Relaxed surfaces of MnCoSi (Pnma)

Miller indices refer to the conventional cell with roughly a = 5.8 Å, b = 3.7 Å, c = 6.9 Å. A slab's termination, or an adsorbate's site, needn't be the most stable one. Unless it was free, the lattice is the bulk crystal's, which may come from another functional.

A (100) slab (16 Co, 16 Mn and 16 Si atoms, net moment 67.8 μB), relaxed in r2SCAN with the first 18 atoms held:
48
Lattice="6.7436 0 0 0 7.4101 0 0 0 25.8068" pbc="T T F"
Co 2.98 2.779 11.048
Co 2.98 6.484 11.048
Si 4.192 0.926 11.41
Si 4.192 4.631 11.41
Si 0.821 2.779 11.706
Si 0.821 6.484 11.706
Co 6.352 0.926 12.068
Co 6.352 4.631 12.068
Mn 2.11 0.926 12.903
Mn 2.11 4.631 12.903
Mn 4.634 2.779 13.094
Mn 4.634 6.484 13.094
Co 0.391 2.779 13.929
Co 0.391 6.484 13.929
Si 5.923 0.926 14.291
Si 5.923 4.631 14.291
Si 2.551 2.779 14.587
Si 2.551 6.484 14.587
Mn 1.752 0.926 7.399
Mn 4.59 2.796 7.548
Mn 4.59 6.466 7.548
Si 5.999 0.926 8.288
Co 0.339 2.806 8.313
Co 0.339 6.456 8.313
Si 5.892 4.631 8.517
Si 2.496 2.851 8.815
Si 2.496 6.412 8.815
Co 3.757 0.926 9.081
Co 3.763 4.631 9.207
Mn 1.237 4.631 10.033
Mn 1.249 0.926 10.067
Mn 5.497 2.744 10.247
Mn 5.497 6.518 10.247
Co 3.747 4.631 14.948
Co 3.793 0.926 15.061
Mn 1.216 4.631 15.733
Mn 1.246 0.926 15.774
Mn 5.404 2.856 15.958
Mn 5.404 6.407 15.958
Co 2.885 2.851 16.798
Co 2.885 6.411 16.798
Si 4.152 4.631 17.234
Co 6.034 0.926 17.308
Si 3.678 0.926 17.362
Si 0.766 2.672 17.549
Si 0.766 6.59 17.549
Co 6.368 4.631 17.605
Mn 2.007 4.631 18.43
